Relaxed structures: P-4m2 AlInAs2(100) [zincblende (110)] on P21/c La2SiO5(10-1)

3 cells of AlInAs2(100) on 1 of La2SiO5(10-1), with [011] along [010]; the film is strained by +4.1% and −4.8% in the plane and +0.2% along its normal. The learned potential PET-MAD placed the film on the substrate, for up to three pairs of terminations. DFT then relaxed up to 6 Å on each side of the interface, with the rest of the substrate held and the rest of the film rigid, and the same atoms of each slab alone.

The strained slab of P-4m2 AlInAs2(100) [zincblende (110)] alone (18 Al, 36 As and 18 In atoms), relaxed in r2SCAN+rVV10:
72
Lattice="7.5015 0 0 0 9.6815 0 0 0 38.4" pbc="T T F"
As 5.011 2.658 7.55
As 0.01 5.885 7.55
As 2.51 9.112 7.55
Al 4.643 0.391 8.323
Al 7.144 3.619 8.323
Al 2.143 6.846 8.323
In 1.232 0.093 9.788
In 3.733 3.32 9.788
In 6.233 6.547 9.788
As 1.154 2.671 9.977
As 3.655 5.898 9.977
As 6.155 9.125 9.977
Al 4.96 0.147 12.025
As 5.076 2.579 11.96
Al 7.46 3.375 12.025
As 0.075 5.806 11.96
Al 2.459 6.602 12.025
As 2.575 9.033 11.959
In 1.196 0.102 14.071
As 1.126 2.678 14.068
In 3.696 3.329 14.071
As 3.626 5.906 14.068
In 6.197 6.556 14.071
As 6.127 9.133 14.068
Al 4.971 0.139 16.142
As 5.102 2.555 16.144
Al 7.472 3.366 16.142
As 0.101 5.782 16.144
Al 2.471 6.593 16.142
As 2.602 9.009 16.144
In 1.196 0.102 18.217
As 1.126 2.678 18.215
In 3.696 3.329 18.217
As 3.626 5.906 18.215
In 6.197 6.556 18.217
As 6.127 9.133 18.215
Al 4.971 0.139 20.288
As 5.102 2.555 20.29
Al 7.472 3.366 20.288
As 0.101 5.782 20.29
Al 2.471 6.593 20.288
As 2.602 9.009 20.29
In 1.196 0.102 22.363
As 1.126 2.678 22.361
In 3.696 3.329 22.363
As 3.626 5.906 22.361
In 6.197 6.556 22.363
As 6.127 9.133 22.361
Al 4.971 0.139 24.434
As 5.102 2.555 24.436
Al 7.472 3.366 24.434
As 0.101 5.782 24.436
Al 2.471 6.593 24.434
As 2.602 9.009 24.436
In 1.174 0.096 26.481
As 1.095 2.683 26.52
In 3.675 3.323 26.481
As 3.595 5.91 26.52
In 6.175 6.55 26.481
As 6.096 9.137 26.52
Al 4.988 0.164 28.647
As 5.111 2.579 28.577
Al 7.489 3.391 28.647
As 0.11 5.806 28.577
Al 2.488 6.618 28.647
As 2.61 9.034 28.577
In 0.818 0.337 30.16
In 3.318 3.564 30.16
In 5.819 6.791 30.16
As 0.953 2.802 30.834
As 3.453 6.029 30.834
As 5.954 9.256 30.834

The interface (18 Al, 36 As, 18 In, 24 La, 60 O and 12 Si atoms), relaxed in r2SCAN+rVV10:
168
Lattice="7.5015 0 0 0 9.6815 0 0 0 56" pbc="T T F"
O 0.63 5.784 6.521
O 3.933 2.327 6.796
O 2.765 9.475 6.949
O 5.666 4.455 7.074
O 6.577 9.468 7.176
La 2.704 4.431 7.362
La 0.912 8.067 7.443
Si 6.987 5.23 7.562
Si 3.107 1.221 7.656
La 6.189 2.09 7.838
La 4.736 8.185 7.856
O 2.886 6.65 8.143
O 1.835 1.996 8.258
O 6.573 6.587 8.414
O 0.354 4.16 8.468
O 4.261 0.769 8.774
O 3.221 4.271 9.644
O 7.186 0.875 9.944
O 0.989 8.155 9.942
O 5.615 2.994 10.11
O 4.704 7.979 10.199
La 1.105 2.954 10.454
La 2.807 6.578 10.587
Si 4.332 3.73 10.736
Si 0.565 9.488 10.807
La 6.574 6.623 10.945
La 4.902 0.577 11.078
O 1.84 0.545 11.438
O 0.968 5.253 11.353
O 3.47 2.673 11.637
O 4.744 5.077 11.568
O 6.971 8.917 11.896
O 0.531 2.815 12.833
O 4.032 9.059 13.093
O 2.757 6.654 13.162
O 5.646 1.493 13.298
O 6.553 6.493 13.38
La 2.596 1.499 13.668
La 0.935 5.102 13.781
Si 6.917 2.261 13.914
Si 3.166 8.004 14.001
La 4.686 5.163 14.133
La 6.347 8.767 14.247
O 2.802 3.772 14.534
O 1.895 8.772 14.616
O 0.281 1.207 14.822
O 6.508 3.611 14.752
O 4.281 7.45 15.081
O 3.22 1.348 16.018
O 0.994 5.188 16.347
O 7.221 7.592 16.277
O 5.607 0.027 16.482
O 4.699 5.026 16.564
La 1.155 0.032 16.852
La 2.816 3.636 16.965
Si 4.335 0.794 17.098
Si 0.585 6.538 17.185
La 6.566 3.696 17.318
La 4.905 7.3 17.431
O 0.948 2.306 17.719
O 1.856 7.306 17.801
O 4.744 2.144 17.936
O 3.47 9.422 18.006
O 6.971 5.984 18.265
O 0.531 9.563 19.202
O 2.763 3.738 19.549
O 4.032 6.135 19.464
O 5.614 8.262 19.67
O 6.573 3.568 19.765
La 0.957 2.138 20.106
La 2.63 8.242 20.066
Si 6.912 8.991 20.275
Si 3.169 5.09 20.378
La 4.705 2.247 20.514
La 6.366 5.822 20.641
O 2.86 0.798 20.922
O 1.925 5.875 21.021
O 6.517 0.651 21.142
O 0.264 7.864 21.099
O 4.312 4.553 21.439
O 1.066 2.34 22.496
O 3.274 8.129 22.534
O 7.227 4.679 22.805
O 4.712 2.199 22.926
O 5.578 6.796 22.984
La 1.129 6.877 23.236
La 2.782 0.737 23.319
Si 0.819 3.647 23.455
La 6.626 0.892 23.627
O 0.827 9.133 23.551
Si 4.396 7.662 23.654
O 2.189 4.427 23.785
La 4.64 4.493 23.783
O 4.851 9.066 24.394
O 3.545 6.647 24.641
O 0.141 2.843 24.724
As 7.363 6.105 26.256
As 4.773 2.728 26.413
As 2.146 9.35 26.428
In 2.421 6.784 26.59
In 4.633 0.145 26.714
In 7.254 3.558 26.695
Al 6.353 6.673 28.421
As 1.354 2.679 28.538
Al 3.735 3.42 28.497
As 3.964 5.851 28.456
As 6.369 9.094 28.5
Al 1.227 0.261 28.56
In 2.495 6.607 30.536
In 4.942 0.172 30.581
As 4.875 2.756 30.588
In 7.439 3.425 30.602
As 7.405 6.004 30.565
As 2.377 9.192 30.601
Al 1.235 0.231 32.649
Al 3.735 3.458 32.649
Al 6.236 6.686 32.649
As 1.366 2.648 32.651
As 3.866 5.875 32.651
As 6.367 9.102 32.651
In 4.961 0.194 34.724
As 4.891 2.771 34.722
In 7.461 3.421 34.724
As 7.391 5.998 34.722
In 2.46 6.649 34.724
As 2.39 9.226 34.722
Al 1.235 0.231 36.795
As 1.366 2.648 36.797
Al 3.735 3.458 36.795
As 3.866 5.875 36.797
Al 6.236 6.686 36.795
As 6.367 9.102 36.797
In 4.961 0.194 38.871
As 4.891 2.771 38.868
In 7.461 3.421 38.871
As 7.391 5.998 38.868
In 2.46 6.649 38.871
As 2.39 9.226 38.868
Al 1.235 0.231 40.941
As 1.366 2.648 40.943
Al 3.735 3.458 40.941
As 3.866 5.875 40.943
Al 6.236 6.686 40.941
As 6.367 9.102 40.943
In 4.961 0.194 43.017
As 4.891 2.771 43.014
In 7.461 3.421 43.017
As 7.391 5.998 43.014
In 2.46 6.649 43.017
As 2.39 9.226 43.014
Al 1.222 0.244 45.059
As 1.347 2.668 45.119
Al 3.722 3.471 45.059
As 3.848 5.896 45.119
Al 6.223 6.698 45.059
As 6.348 9.123 45.119
As 4.92 2.765 47.099
As 7.421 5.993 47.099
As 2.42 9.22 47.099
In 4.999 0.189 47.29
In 7.499 3.417 47.29
In 2.498 6.644 47.29
Al 0.917 0.484 48.757
Al 3.417 3.711 48.757
Al 5.918 6.938 48.757
As 1.287 2.749 49.52
As 3.787 5.976 49.52
As 6.288 9.203 49.52

The strained slab of P-4m2 AlInAs2(100) [zincblende (110)] alone (18 Al, 36 As and 18 In atoms), relaxed in r2SCAN+rVV10:
72
Lattice="7.5015 0 0 0 9.6815 0 0 0 38.4" pbc="T T F"
As 4.702 2.855 7.566
As 7.202 6.083 7.566
As 2.201 9.31 7.566
In 4.576 0.388 8.219
In 7.076 3.615 8.219
In 2.076 6.842 8.218
Al 1.239 0.208 9.754
As 1.356 2.633 9.818
Al 3.739 3.435 9.754
As 3.857 5.861 9.817
Al 6.239 6.662 9.754
As 6.358 9.088 9.818
In 4.925 0.154 11.909
As 4.845 2.742 11.88
In 7.426 3.382 11.909
As 7.345 5.969 11.88
In 2.425 6.609 11.909
As 2.344 9.197 11.88
Al 1.213 0.199 13.963
As 1.344 2.616 13.965
Al 3.713 3.426 13.963
As 3.844 5.843 13.965
Al 6.214 6.654 13.963
As 6.345 9.07 13.965
In 4.939 0.162 16.038
As 4.869 2.739 16.036
In 7.439 3.389 16.038
As 7.369 5.966 16.036
In 2.438 6.617 16.038
As 2.368 9.194 16.036
Al 1.213 0.199 18.109
As 1.344 2.616 18.111
Al 3.713 3.426 18.109
As 3.844 5.843 18.111
Al 6.214 6.654 18.109
As 6.345 9.07 18.111
In 4.939 0.162 20.185
As 4.869 2.739 20.182
In 7.439 3.389 20.185
As 7.369 5.966 20.182
In 2.438 6.617 20.185
As 2.368 9.194 20.182
Al 1.213 0.199 22.255
As 1.344 2.616 22.257
Al 3.713 3.426 22.255
As 3.844 5.843 22.257
Al 6.214 6.654 22.255
As 6.345 9.07 22.257
In 4.939 0.162 24.331
As 4.869 2.739 24.328
In 7.439 3.389 24.331
As 7.369 5.966 24.328
In 2.438 6.617 24.331
As 2.368 9.194 24.328
Al 1.2 0.212 26.373
As 1.325 2.637 26.433
Al 3.7 3.439 26.373
As 3.826 5.864 26.433
Al 6.201 6.666 26.373
As 6.326 9.091 26.433
As 4.898 2.733 28.414
As 7.399 5.961 28.414
As 2.398 9.188 28.414
In 4.977 0.158 28.604
In 7.477 3.385 28.604
In 2.476 6.612 28.604
Al 0.895 0.452 30.071
Al 3.396 3.679 30.071
Al 5.896 6.906 30.071
As 1.265 2.717 30.834
As 3.765 5.944 30.834
As 6.266 9.171 30.834
